Relaxed structures from a DFT study of an ordered monolayer of the phosphonic acid C6H7O3P (R-PO(OH)2 → RPO3H* + ½ H2, R = phenyl) on bare Mo(110)

They can include metastable forms, forms that only their symmetry keeps from distorting, and reference structures, such as a clean host or a free molecule. Many lattices were held, and may come from another functional. Learned potentials proposed many of the starting structures, and made any amorphous part.

A slab (12 C, 12 H, 24 Mo, 6 O and 2 P atoms), relaxed in rev-vdW-DF2 with the first 12 atoms held:
56
Lattice="0 7.7012 0 -5.4456 0 0 0 0 36" pbc="T T F"
Mo -4.538 1.284 1
Mo -1.815 1.284 1
Mo -2.723 3.851 1
Mo 0 3.851 1
Mo -3.63 6.418 1
Mo -0.908 6.418 1
Mo -2.723 0 3.223
Mo 0 0 3.223
Mo -3.63 2.567 3.223
Mo -0.908 2.567 3.223
Mo -4.538 5.134 3.223
Mo -1.815 5.134 3.223
Mo -4.547 1.286 5.446
Mo -1.808 1.284 5.446
Mo -2.708 3.849 5.456
Mo -0.001 3.848 5.474
Mo -3.642 6.414 5.455
Mo -0.909 6.418 5.466
Mo -2.763 0.006 7.573
Mo -3.578 2.546 7.602
Mo -4.547 5.121 7.609
Mo -0.872 2.6 7.675
Mo -1.81 5.154 7.65
Mo -0.039 7.688 7.666
O -2.825 0.062 9.829
O -3.523 2.448 9.831
O -0.244 7.52 9.839
O -0.654 2.833 9.859
O -4.429 4.804 9.932
O -1.919 5.481 9.908
H -3.024 1.059 10.045
H -3.431 5.06 10.05
P -4.728 3.252 10.348
P -1.548 6.921 10.338
C -4.661 3.254 12.14
C -1.607 7.034 12.126
H -2.738 2.256 12.248
H -5.177 0.389 12.281
H -1.115 4.269 12.338
H -3.521 6.009 12.283
C -3.557 2.708 12.814
C -2.706 6.501 12.823
C -0.58 7.676 12.83
C -0.255 3.852 12.868
C -0.647 0.079 14.221
C -3.502 2.757 14.208
C -2.764 6.603 14.213
C -0.186 3.912 14.259
H -2.645 2.321 14.725
H -3.619 6.181 14.746
H -5.29 0.587 14.759
H -0.993 4.391 14.817
C -4.533 3.364 14.93
C -1.736 7.243 14.912
H -4.482 3.41 16.021
H -1.784 7.322 16.001

A slab (12 C, 12 H, 24 Mo, 6 O and 2 P atoms), relaxed in rev-vdW-DF2 with the first 12 atoms held:
56
Lattice="5.4456 7.7012 0 -3.6304 2.5671 0 0 0 36" pbc="T T F"
Mo -1.815 1.284 1
Mo 0.908 1.284 1
Mo 0 3.851 1
Mo 2.723 3.851 1
Mo 1.815 6.418 1
Mo 4.538 6.418 1
Mo 0 0 3.223
Mo -0.908 2.567 3.223
Mo 1.815 2.567 3.223
Mo 0.908 5.134 3.223
Mo 3.63 5.134 3.223
Mo 2.723 7.701 3.223
Mo -1.816 1.283 5.441
Mo 2.72 3.85 5.443
Mo 0.907 1.285 5.464
Mo 0.003 3.854 5.452
Mo 1.814 6.42 5.461
Mo 0.91 8.987 5.452
Mo -0.001 0.005 7.606
Mo -0.919 2.562 7.604
Mo 0.905 5.143 7.608
Mo 3.616 5.129 7.605
Mo -1.816 5.122 7.661
Mo 2.727 7.69 7.655
O -0.908 2.419 9.814
O 1.65 2.478 9.83
O -0.002 7.557 9.817
O 2.575 7.611 9.817
H -2.408 2.38 10.047
O -3.35 2.795 9.979
O 1.177 5.378 9.965
H 2.106 4.952 10.055
P 0.384 1.803 10.347
P 1.302 6.96 10.339
C 0.384 1.88 12.139
H 0.193 4.04 12.128
C 1.319 7.035 12.128
H 3.404 7.587 12.235
H -0.771 6.48 12.324
H -3.073 2.311 12.464
C 0.293 3.143 12.749
C 2.495 7.383 12.807
C 0.492 0.73 12.932
C 0.148 6.756 12.851
C 0.313 3.246 14.139
C 0.155 6.841 14.243
C 2.496 7.459 14.201
C 0.518 0.841 14.323
H 0.23 4.229 14.606
H 3.418 7.725 14.723
H 2.866 4.074 14.798
C 0.428 2.097 14.927
H -3.016 2.506 14.932
C 1.327 7.193 14.918
H 0.445 2.182 16.017
H 1.329 7.259 16.009

A slab (12 C, 12 H, 24 Mo, 6 O and 2 P atoms), relaxed in rev-vdW-DF2 with the first 12 atoms held:
56
Lattice="0 7.7012 0 -5.4456 0 0 0 0 36" pbc="T T F"
Mo -4.538 1.284 1
Mo -1.815 1.284 1
Mo -2.723 3.851 1
Mo 0 3.851 1
Mo -3.63 6.418 1
Mo -0.908 6.418 1
Mo -2.723 0 3.223
Mo 0 0 3.223
Mo -3.63 2.567 3.223
Mo -0.908 2.567 3.223
Mo -4.538 5.134 3.223
Mo -1.815 5.134 3.223
Mo -0.004 3.847 5.439
Mo -2.716 3.856 5.443
Mo -4.545 1.279 5.454
Mo -1.813 1.278 5.475
Mo -3.628 6.421 5.453
Mo -0.907 6.424 5.477
Mo -3.684 2.576 7.568
Mo -0.931 2.553 7.645
Mo -4.486 5.114 7.602
Mo -1.795 5.16 7.609
Mo -2.721 0.036 7.678
Mo -0.004 7.667 7.675
O -2.691 0.366 9.844
O -3.794 2.594 9.826
O -4.386 5.026 9.835
O -1.24 2.588 9.893
O -1.477 5.184 9.94
O -0.06 7.354 9.861
H -3.982 3.589 10.046
H -1.385 4.161 10.049
P -2.489 1.788 10.334
P -0.078 5.924 10.353
H -4.496 0.811 12.118
C -2.595 1.85 12.121
C -0.064 5.859 12.146
H -3.612 4.819 12.276
H -1.966 6.878 12.323
H -0.727 2.903 12.421
C -3.723 1.279 12.736
C -4.451 5.247 12.833
C -1.605 2.464 12.901
C -1.136 6.415 12.863
C -3.845 1.31 14.124
C -4.464 5.196 14.228
C -1.738 2.497 14.29
C -1.138 6.369 14.256
H -4.719 0.858 14.597
H -3.639 4.712 14.754
H -1.973 6.81 14.806
C -2.852 1.917 14.901
H -0.963 2.977 14.892
C -0.081 5.759 14.939
H -2.951 1.94 15.99
H -0.087 5.721 16.032

A slab (12 C, 12 H, 24 Mo, 6 O and 2 P atoms), relaxed in rev-vdW-DF2 with the first 12 atoms held:
56
Lattice="-4.538 5.1342 0 -3.6304 -5.1342 0 0 0 36" pbc="T T F"
Mo -2.723 -3.851 1
Mo -6.353 -1.284 1
Mo -3.63 -1.284 1
Mo -0.908 -1.284 1
Mo -4.538 1.284 1
Mo -1.815 1.284 1
Mo -4.538 -2.567 3.223
Mo -1.815 -2.567 3.223
Mo -5.446 0 3.223
Mo -2.723 0 3.223
Mo 0 0 3.223
Mo -3.63 2.567 3.223
Mo -6.353 -1.287 5.448
Mo -3.622 -1.29 5.445
Mo -0.907 -1.283 5.434
Mo -2.727 -3.845 5.458
Mo -4.544 1.289 5.452
Mo -1.815 1.285 5.472
Mo -4.562 -2.556 7.64
Mo -1.86 -2.576 7.647
Mo -8.135 -0.014 7.619
Mo -5.407 -0.015 7.57
Mo -2.679 -0.002 7.606
Mo -3.692 2.571 7.626
O -7.968 0.077 9.842
O -6.521 2.295 9.761
O -3.745 2.374 9.811
O -4.842 -2.511 9.941
O -5.433 0.045 9.898
O -2.352 0.252 9.913
H -1.382 -0.043 10.036
H -5.323 -0.958 10.076
P -6.756 0.9 10.311
P -2.455 1.814 10.365
H -1.507 -2.062 12.034
H -3.973 0.095 12.062
C -6.796 1.05 12.096
C -2.492 1.664 12.155
H -3.959 4.199 12.448
H -4.611 -1.976 12.549
C -3.357 0.712 12.719
C -6.367 2.253 12.682
C -7.239 -0.006 12.906
C -5.314 -2.687 12.988
C -3.428 0.563 14.102
C -6.369 2.389 14.069
C -7.224 0.134 14.295
C -5.39 -2.841 14.373
H -1.508 -1.803 14.52
H -4.119 -0.164 14.533
C -6.786 1.326 14.876
C -2.634 1.359 14.931
H -3.923 4.438 14.925
H -4.753 -2.237 15.022
H -2.689 1.243 16.017
H -6.778 1.43 15.964

A slab (12 C, 12 H, 28 Mo, 6 O and 2 P atoms), relaxed in rev-vdW-DF2 with the first 14 atoms held:
60
Lattice="-9.076 2.5671 0 -0.9076 -5.1342 0 0 0 36" pbc="T T F"
Mo -2.723 -3.851 1
Mo -9.076 -1.284 1
Mo -6.353 -1.284 1
Mo -3.63 -1.284 1
Mo -0.908 -1.284 1
Mo -7.261 1.283 1
Mo -4.538 1.284 1
Mo -7.261 -2.567 3.223
Mo -4.538 -2.567 3.223
Mo -1.815 -2.567 3.223
Mo -8.168 0 3.223
Mo -5.446 0 3.223
Mo -2.723 0 3.223
Mo 0 0 3.223
Mo -2.71 -3.837 5.439
Mo -9.071 -1.288 5.471
Mo -6.36 -1.276 5.462
Mo -3.638 -1.274 5.459
Mo -0.902 -1.283 5.467
Mo -7.258 1.274 5.452
Mo -4.547 1.28 5.454
Mo -0.906 -5.094 7.595
Mo -7.239 -2.588 7.641
Mo -4.535 -2.631 7.566
Mo -1.816 -2.539 7.602
Mo -2.73 -0.024 7.579
Mo -8.174 -0.021 7.653
Mo -5.478 0.018 7.675
O -2.599 -1.052 9.564
O -7.203 -2.459 9.891
O -8.536 -0.217 9.898
O -5.028 -0.051 9.862
O -4.571 -2.56 9.966
O -9.748 -2.501 9.997
H -5.582 -2.597 10.099
H -8.749 1.642 10.137
P -3.976 -1.074 10.263
P -8.406 -1.656 10.399
C -3.635 -0.956 12.017
H -2.556 -2.839 12.079
C -8.384 -1.651 12.193
H -6.697 -0.294 12.221
H -4.598 0.968 12.237
H -0.089 -0.423 12.483
C -2.873 -1.957 12.644
C -4.026 0.182 12.738
C -7.384 -0.893 12.826
C -9.281 -2.408 12.962
C -2.521 -1.822 13.987
C -3.671 0.311 14.082
C -7.274 -0.906 14.215
C -9.165 -2.413 14.354
H -1.929 -2.605 14.469
H -4.878 -3.93 14.636
C -2.922 -0.691 14.706
H -6.49 -0.319 14.7
H -8.955 2.125 14.947
C -8.162 -1.669 14.98
H -2.645 -0.586 15.759
H -8.073 -1.681 16.069

A slab (12 C, 12 H, 28 Mo, 6 O and 2 P atoms), relaxed in rev-vdW-DF2 with the first 14 atoms held:
60
Lattice="-9.076 2.5671 0 -0.9076 -5.1342 0 0 0 36" pbc="T T F"
Mo -2.723 -3.851 1
Mo -9.076 -1.284 1
Mo -6.353 -1.284 1
Mo -3.63 -1.284 1
Mo -0.908 -1.284 1
Mo -7.261 1.283 1
Mo -4.538 1.284 1
Mo -7.261 -2.567 3.223
Mo -4.538 -2.567 3.223
Mo -1.815 -2.567 3.223
Mo -8.168 0 3.223
Mo -5.446 0 3.223
Mo -2.723 0 3.223
Mo 0 0 3.223
Mo -3.65 -1.268 5.442
Mo -0.904 -1.294 5.449
Mo -5.447 -3.844 5.47
Mo -2.725 -3.841 5.457
Mo -9.062 -1.299 5.451
Mo -6.352 -1.285 5.465
Mo -7.253 1.274 5.464
Mo -1.828 -2.567 7.527
Mo -0.905 -5.115 7.62
Mo -7.256 -2.574 7.615
Mo -8.172 0.002 7.641
Mo -2.703 -0.033 7.575
Mo -4.551 -2.563 7.679
Mo -5.428 0.006 7.683
O -8.282 -0.145 9.837
O -5.184 0.192 9.841
O -1.022 -4.641 9.872
O -4.542 -2.808 9.852
O -2.672 -0.053 9.904
O -7.603 -2.566 10.027
H -1.734 0.286 10.09
H -6.967 1.616 10.132
P -3.922 0.906 10.331
P -8.777 -1.479 10.382
C -3.949 0.861 12.126
C -8.838 -1.323 12.166
H -7.131 0.016 12.218
H -5.753 -2.313 12.295
H -3.092 -1.126 12.253
H -0.563 -0.062 12.425
C -5.41 -3.199 12.838
C -7.901 -0.492 12.807
C -3.497 -0.277 12.813
C -9.822 -1.978 12.921
C -5.512 -3.265 14.228
C -7.96 -0.313 14.188
C -3.584 -0.329 14.205
C -0.803 -4.358 14.303
H -3.231 -1.217 14.735
H -7.235 0.343 14.676
H -5.952 -2.428 14.775
H -1.58 -4.861 14.883
C -8.951 -0.958 14.935
C -4.14 0.742 14.912
H -9.002 -0.809 16.017
H -4.214 0.696 16.002

A slab (12 C, 12 H, 28 Mo, 6 O and 2 P atoms), relaxed in rev-vdW-DF2 with the first 14 atoms held:
60
Lattice="4.538 10.2683 0 -3.6304 2.5671 0 0 0 36" pbc="T T F"
Mo -1.815 1.284 1
Mo -2.723 3.851 1
Mo 0 3.851 1
Mo -0.908 6.418 1
Mo 1.815 6.418 1
Mo 0.908 8.985 1
Mo 3.63 8.985 1
Mo 0 0 3.223
Mo -0.908 2.567 3.223
Mo -1.815 5.134 3.223
Mo 0.908 5.134 3.223
Mo 0 7.701 3.223
Mo 2.723 7.701 3.223
Mo 1.815 10.268 3.223
Mo -1.816 1.286 5.446
Mo -0.903 6.416 5.418
Mo -2.724 3.85 5.471
Mo 0.008 3.856 5.468
Mo 1.81 6.415 5.464
Mo 0.908 8.988 5.465
Mo 3.631 8.986 5.459
Mo 0.904 5.126 7.538
Mo 0 0.01 7.613
Mo -0.928 2.565 7.61
Mo -0.014 7.683 7.637
Mo 2.707 7.696 7.615
Mo -1.793 5.154 7.701
Mo 1.813 10.25 7.662
O -0.922 2.426 9.814
O -1.995 5.06 9.84
O 2.714 7.545 9.832
O 1.658 10.186 9.834
O -3.357 2.814 10.044
O 0.282 7.949 10.001
H -2.409 2.408 10.091
H 1.231 7.555 10.076
P 0.371 1.827 10.371
P 0.392 9.532 10.367
H 0.268 4.162 11.993
C 0.376 2.003 12.155
C 0.394 9.609 12.156
H 1.976 6.349 12.337
H 2.439 10.294 12.276
H -3.154 2.456 12.619
C 0.34 3.308 12.675
C 1.542 10.03 12.843
C 2.871 6.681 12.872
C -3.182 3.472 13.022
C 0.378 3.506 14.053
C 1.53 10.102 14.237
C 2.865 6.759 14.263
C -3.138 3.679 14.402
H 0.328 4.52 14.457
H 1.961 6.498 14.817
H 2.428 10.429 14.765
C 0.457 2.409 14.918
C 0.377 9.755 14.945
H -3.067 2.818 15.073
H 0.488 2.568 15.998
H 0.367 9.819 16.037

A slab (6 C, 6 H, 16 Mo, 3 O and 1 P atoms), relaxed in rev-vdW-DF2 with the first 8 atoms held:
32
Lattice="-5.4456 0 0 -0.9076 -5.1342 0 0 0 36" pbc="T T F"
Mo -5.446 -3.851 1
Mo -2.723 -3.851 1
Mo -3.63 -1.284 1
Mo -0.908 -1.284 1
Mo -4.538 -2.567 3.223
Mo -1.815 -2.567 3.223
Mo -2.723 0 3.223
Mo 0 0 3.223
Mo -5.455 -3.858 5.453
Mo -2.714 -3.84 5.451
Mo -3.632 -1.285 5.453
Mo -0.906 -1.286 5.467
Mo -3.636 -5.095 7.576
Mo -4.538 -2.598 7.611
Mo -1.82 -2.566 7.633
Mo -5.444 -0.009 7.643
O -2.352 -1.133 9.45
O -4.901 -1.46 9.506
H -4.951 -4.107 10.097
P -3.635 -1.05 10.314
O -4.786 -4.72 10.881
H -1.535 -2.875 11.016
C -2.273 -2.897 11.822
C -3.4 -2.065 11.757
H -5.247 -1.461 12.719
C -4.357 -2.092 12.782
H -1.228 -4.399 12.947
C -2.111 -3.758 12.907
C -3.065 -3.787 13.926
C -4.184 -2.95 13.866
H -4.933 -2.976 14.662
H -2.942 -4.47 14.77

A slab (6 C, 6 H, 16 Mo, 3 O and 1 P atoms), relaxed in rev-vdW-DF2 with the first 8 atoms held:
32
Lattice="3.6304 5.1342 0 -3.6304 2.5671 0 0 0 36" pbc="T T F"
Mo -1.815 1.284 1
Mo 0.908 1.284 1
Mo 0 3.851 1
Mo 2.723 3.851 1
Mo 0 0 3.223
Mo -0.908 2.567 3.223
Mo 1.815 2.567 3.223
Mo 0.908 5.134 3.223
Mo -0.906 6.415 5.42
Mo -1.805 1.281 5.471
Mo 0.903 1.283 5.477
Mo -0.01 3.852 5.471
Mo 0.912 5.144 7.549
Mo -1.8 5.127 7.578
Mo -0.008 7.684 7.577
Mo -0.896 2.596 7.761
O 0.609 2.56 9.51
O -2.539 2.6 9.632
P 0.628 1.305 10.413
H -1.536 1.507 10.498
H -0.495 5.297 10.686
O -0.806 1.062 11.034
C -0.713 4.808 11.643
C -1.913 4.098 11.808
H 1.144 5.403 12.562
C 0.199 4.873 12.697
C -2.203 3.471 13.031
H -3.143 2.927 13.156
C -0.083 4.234 13.908
C -1.284 3.541 14.077
H 0.646 4.269 14.722
H -1.503 3.044 15.025

A slab (6 C, 6 H, 16 Mo, 3 O and 1 P atoms), relaxed in rev-vdW-DF2 with the first 8 atoms held:
32
Lattice="3.6304 5.1342 0 -3.6304 2.5671 0 0 0 36" pbc="T T F"
Mo -1.815 1.284 1
Mo 0.908 1.284 1
Mo 0 3.851 1
Mo 2.723 3.851 1
Mo 0 0 3.223
Mo -0.908 2.567 3.223
Mo 1.815 2.567 3.223
Mo 0.908 5.134 3.223
Mo -0.906 6.409 5.43
Mo 0.904 1.278 5.469
Mo -0.002 3.856 5.461
Mo 1.817 6.415 5.468
Mo 0.912 5.166 7.53
Mo -0.881 2.64 7.602
Mo -1.826 5.111 7.64
Mo 0.031 7.643 7.691
O 0.319 2.64 9.48
O -3.291 2.679 9.889
P 0.081 1.508 10.518
H -2.13 1.934 10.554
H -0.994 5.442 10.72
O -1.362 1.539 11.118
C -1.229 5.002 11.696
C 1.187 1.761 11.897
H 0.636 5.62 12.581
C -0.316 5.111 12.746
C -2.748 3.78 13.152
H -0.068 0.695 13.306
C -0.614 4.552 13.991
C -1.831 3.894 14.195
H 0.111 4.622 14.806
H -2.063 3.461 15.171

A slab (6 C, 6 H, 16 Mo, 3 O and 1 P atoms), relaxed in rev-vdW-DF2 with the first 8 atoms held:
32
Lattice="-5.4456 0 0 -0.9076 -5.1342 0 0 0 36" pbc="T T F"
Mo -5.446 -3.851 1
Mo -2.723 -3.851 1
Mo -3.63 -1.284 1
Mo -0.908 -1.284 1
Mo -4.538 -2.567 3.223
Mo -1.815 -2.567 3.223
Mo -2.723 0 3.223
Mo 0 0 3.223
Mo -0.892 -1.281 5.438
Mo -5.46 -3.836 5.463
Mo -2.737 -3.837 5.473
Mo -3.602 -1.303 5.467
Mo -0.017 -0.049 7.537
Mo -4.649 -2.591 7.627
Mo -2.668 -0.022 7.602
Mo -1.795 -2.546 7.746
O -4.224 -3.964 9.399
O -2.059 -2.66 9.891
H -1.382 -0.553 10.145
P -3.09 -3.655 10.431
O -2.424 -5.031 10.889
H -5.515 -4.448 11.743
C -3.855 -3.06 11.931
C -5.051 -3.666 12.349
H -2.355 -1.558 12.356
C -3.272 -2.041 12.696
C -5.652 -3.257 13.538
H -1.138 -3.728 13.862
C -3.882 -1.639 13.886
C -5.067 -2.246 14.308
H -3.433 -0.839 14.479
H -5.543 -1.926 15.238
